Relaxed structures: P4/nmm BiOI(001) on I-4 Cu2ZnSnS4(001)

4 cells of BiOI(001) on 2 of Cu2ZnSnS4(001), with [010] along [110]; the film is strained by −4.5% and −4.5% in the plane and +7.4% along its normal. The learned potential PET-MAD placed the film on the substrate, for up to three pairs of terminations. DFT then relaxed up to 6 Å on each side of the interface, with the rest of the substrate held and the rest of the film rigid, and the same atoms of each slab alone.

The interface (16 Bi, 20 Cu, 16 I, 16 O, 40 S, 10 Sn and 10 Zn atoms), relaxed in r2SCAN+rVV10:
128
Lattice="5.3958 5.3958 0 -5.3958 5.3958 0 0 0 57.6" pbc="T T F"
Cu 2.668 2.717 6.576
Zn 0.033 10.752 6.748
S -1.291 3.991 7.136
S 1.276 6.786 7.131
S 1.306 1.464 7.531
S -1.312 9.31 7.527
Cu -0.228 2.874 8.748
Sn -2.445 5.202 8.723
Sn 2.458 5.595 8.714
Cu 0.237 7.917 8.745
S -1.304 1.371 10.119
S 1.247 4.002 10.117
S -1.238 6.794 10.123
S 1.303 9.428 10.116
Zn -2.701 2.701 11.426
Zn 2.698 2.699 11.397
Cu 0.001 5.392 11.44
Cu 5.391 5.397 11.409
S -1.393 4.125 12.716
S 4.003 4.125 12.716
S -4.003 6.666 12.716
S 1.393 6.666 12.716
Sn 0 2.698 14.109
Cu -2.698 5.396 14.109
Cu 2.698 5.396 14.109
Sn 0 8.094 14.109
S -3.968 4.091 15.501
S 1.427 4.091 15.501
S -1.427 6.701 15.501
S 3.968 6.701 15.501
Zn 0 0 16.801
Cu -2.698 2.698 16.801
Cu 2.698 2.698 16.801
Zn 0 5.396 16.801
S 1.305 1.427 18.101
S -1.305 3.968 18.101
S 1.305 6.823 18.101
S -1.305 9.364 18.101
Cu 0 2.698 19.493
Sn -2.698 5.396 19.493
Sn 2.698 5.396 19.493
Cu 0 8.094 19.493
S -1.27 1.393 20.885
S 1.27 4.003 20.885
S -1.27 6.789 20.885
S 1.27 9.399 20.885
Cu 0 0 22.185
Zn -2.698 2.698 22.185
Zn 2.698 2.698 22.185
Cu 0 5.396 22.185
S -1.393 4.125 23.485
S 4.003 4.125 23.485
S -4.003 6.666 23.485
S 1.393 6.666 23.485
Sn 0 2.698 24.877
Cu -2.698 5.396 24.877
Cu 2.698 5.396 24.877
Sn 0 8.094 24.877
S -3.968 4.091 26.27
S 1.427 4.091 26.27
S -1.427 6.701 26.27
S 3.968 6.701 26.27
Zn 0 0 27.564
Cu -2.698 2.698 27.578
Cu 2.698 2.698 27.562
Zn 0 5.396 27.59
S 1.233 1.501 28.845
S -1.234 9.291 28.845
S -1.36 4.005 28.898
S 1.358 6.787 28.898
Cu -0.034 2.792 30.333
Sn 2.735 5.262 30.251
Sn -2.736 5.53 30.251
Cu 0.034 8.002 30.333
S -1.177 1.246 31.657
S 1.454 3.852 31.729
S -1.456 6.941 31.729
S 1.168 9.553 31.657
Cu -0.001 5.396 31.873
Zn 2.688 8.092 32.18
I -1.353 4.049 34.587
I 1.339 6.757 34.587
I 1.341 1.356 34.663
I 4.041 4.055 34.663
Bi -1.349 1.351 36.568
Bi 1.353 4.042 36.577
Bi -1.368 6.766 36.576
Bi 1.334 9.456 36.568
O 2.691 2.705 37.846
O -0.007 0.008 37.858
O -2.705 2.705 37.863
O -0.003 2.707 37.854
O -2.704 5.409 37.855
O -0.007 5.403 37.852
O 2.689 5.399 37.855
O -0.013 8.1 37.854
Bi 1.342 1.358 39.137
Bi -1.356 4.056 39.137
Bi 4.04 4.056 39.137
Bi 1.342 6.754 39.137
I 1.34 4.052 41.096
I -1.358 6.75 41.096
I 4.038 6.75 41.096
I 1.34 9.447 41.096
I 1.341 1.355 44.52
I -1.357 4.053 44.52
I 4.038 4.053 44.52
I 1.341 6.751 44.52
Bi 1.337 4.054 46.478
Bi -1.361 6.752 46.478
Bi 4.035 6.752 46.478
Bi 1.337 9.45 46.478
O -0.013 2.705 47.763
O 2.687 2.702 47.762
O -2.711 5.403 47.763
O -0.011 5.4 47.762
O 2.684 5.403 47.763
O 5.385 5.4 47.762
O -0.013 8.101 47.763
O 2.687 8.098 47.762
Bi 1.337 1.359 49.052
Bi -1.361 4.056 49.052
Bi 4.035 4.056 49.052
Bi 1.337 6.754 49.052
I -1.358 1.357 51.004
I -4.056 4.055 51.004
I 1.339 4.055 51.004
I -1.358 6.753 51.004

The strained slab of P4/nmm BiOI(001) alone (16 Bi, 16 I and 16 O atoms), relaxed in r2SCAN+rVV10:
48
Lattice="5.3958 5.3958 0 -5.3958 5.3958 0 0 0 30.24" pbc="T T F"
I 1.337 1.36 6.936
I -1.361 4.058 6.936
I 4.035 4.057 6.936
I 1.337 6.757 6.936
Bi -1.36 1.361 8.884
Bi -4.057 4.059 8.884
Bi 1.339 4.058 8.884
Bi -1.359 6.757 8.884
O -2.709 2.708 10.167
O -0.011 2.709 10.167
O 2.687 2.708 10.166
O -2.708 5.408 10.167
O -0.011 5.406 10.167
O 2.687 5.407 10.167
O 5.384 5.406 10.166
O -0.011 8.105 10.166
Bi 1.338 1.361 11.449
Bi -1.36 4.059 11.449
Bi 4.036 4.059 11.449
Bi 1.338 6.756 11.449
I 1.336 4.054 13.408
I -1.362 6.752 13.408
I 4.034 6.752 13.408
I 1.336 9.45 13.408
I 1.337 1.358 16.831
I -1.361 4.056 16.831
I 4.035 4.056 16.831
I 1.337 6.754 16.831
Bi 1.333 4.057 18.79
Bi -1.364 6.755 18.79
Bi 4.031 6.755 18.79
Bi 1.333 9.453 18.79
O -0.017 2.708 20.075
O 2.683 2.705 20.074
O -2.715 5.406 20.075
O -0.015 5.403 20.074
O 2.681 5.406 20.075
O 5.381 5.403 20.074
O -0.017 8.104 20.075
O 2.683 8.101 20.074
Bi 1.333 1.361 21.364
Bi -1.364 4.059 21.364
Bi 4.031 4.059 21.364
Bi 1.333 6.757 21.364
I 1.336 4.058 23.315
I -1.362 6.756 23.315
I 4.034 6.756 23.315
I 1.336 9.454 23.315

The interface (16 Bi, 20 Cu, 16 I, 16 O, 40 S, 10 Sn and 10 Zn atoms), relaxed in r2SCAN+rVV10:
128
Lattice="5.3958 5.3958 0 -5.3958 5.3958 0 0 0 60.48" pbc="T T F"
Sn -2.011 4.812 7.426
Cu -0.123 2.827 8.345
S 1.45 4.235 8.544
S 3.944 6.588 8.545
S -4.053 4.078 8.646
S -1.204 6.821 8.627
Zn 2.673 2.724 9.716
Cu 0.039 0.102 9.817
Zn 2.616 7.963 9.801
Cu -0.026 5.345 9.878
S -1.45 4.073 11.232
S 4.023 4.155 11.162
S -3.949 6.685 11.216
S 1.371 6.588 11.251
Sn -0.009 8.102 12.542
Sn 0.007 2.693 12.558
Cu -2.689 5.389 12.6
Cu 2.738 5.356 12.594
S -3.968 4.091 13.992
S 1.427 4.091 13.992
S -1.427 6.701 13.992
S 3.968 6.701 13.992
Zn 0 0 15.292
Cu -2.698 2.698 15.292
Cu 2.698 2.698 15.292
Zn 0 5.396 15.292
S 1.305 1.427 16.592
S -1.305 3.968 16.592
S 1.305 6.823 16.592
S -1.305 9.364 16.592
Cu 0 2.698 17.984
Sn -2.698 5.396 17.984
Sn 2.698 5.396 17.984
Cu 0 8.094 17.984
S -1.27 1.393 19.376
S 1.27 4.003 19.376
S -1.27 6.789 19.376
S 1.27 9.399 19.376
Cu 0 0 20.676
Zn -2.698 2.698 20.676
Zn 2.698 2.698 20.676
Cu 0 5.396 20.676
S -1.393 4.125 21.976
S 4.003 4.125 21.976
S -4.003 6.666 21.976
S 1.393 6.666 21.976
Sn 0 2.698 23.369
Cu -2.698 5.396 23.369
Cu 2.698 5.396 23.369
Sn 0 8.094 23.369
S -3.968 4.091 24.761
S 1.427 4.091 24.761
S -1.427 6.701 24.761
S 3.968 6.701 24.761
Zn 0 0 26.061
Cu -2.698 2.698 26.061
Cu 2.698 2.698 26.061
Zn 0 5.396 26.061
S 1.305 1.427 27.361
S -1.305 3.968 27.361
S 1.305 6.823 27.361
S -1.305 9.364 27.361
Cu 0.011 2.709 28.65
Sn 2.708 5.401 28.721
Sn -2.697 5.402 28.844
Cu -0.014 8.082 28.79
S -1.218 1.409 30.01
S 1.23 4.003 30.025
S 1.205 9.372 30.247
S -1.244 6.842 30.291
Zn 2.711 7.968 31.383
Zn 2.656 2.884 31.457
Cu 0.149 5.432 31.467
Cu 5.315 5.468 31.533
S -1.186 3.874 32.679
S 1.913 6.169 32.748
S 1.346 1.448 32.772
S 3.487 4.685 32.756
Cu -2.766 5.203 33.112
Sn -0.798 1.785 34.087
I -0.761 4.471 36.675
I -3.444 7.156 36.692
I 1.907 7.158 36.706
I -0.761 9.831 36.702
Bi -0.766 1.759 38.639
Bi -3.463 4.458 38.638
Bi 1.931 4.456 38.639
Bi -0.763 7.16 38.638
O -2.112 3.107 39.919
O 0.582 3.107 39.918
O -4.814 5.808 39.919
O -2.116 5.804 39.929
O 0.586 5.804 39.926
O 3.284 5.808 39.918
O -2.116 8.507 39.926
O 0.586 8.507 39.925
Bi -0.765 4.459 41.203
Bi -3.463 7.157 41.203
Bi 1.933 7.157 41.203
Bi -0.765 9.855 41.203
I -0.767 1.757 43.162
I -3.465 4.455 43.162
I 1.931 4.455 43.162
I -0.767 7.153 43.162
I -0.766 4.456 46.586
I -3.464 7.154 46.586
I 1.932 7.154 46.586
I -0.766 9.852 46.586
Bi -0.769 1.759 48.544
Bi -3.467 4.457 48.544
Bi 1.929 4.457 48.544
Bi -0.769 7.155 48.544
O -2.118 3.105 49.828
O 0.578 3.108 49.829
O -4.816 5.803 49.828
O -2.12 5.806 49.829
O 0.58 5.803 49.828
O 3.276 5.806 49.829
O -2.118 8.501 49.828
O 0.578 8.504 49.829
Bi -0.769 4.459 51.118
Bi -3.467 7.157 51.118
Bi 1.929 7.157 51.118
Bi -0.769 9.855 51.118
I -0.767 1.76 53.07
I -3.465 4.458 53.07
I 1.931 4.458 53.07
I -0.767 7.156 53.07
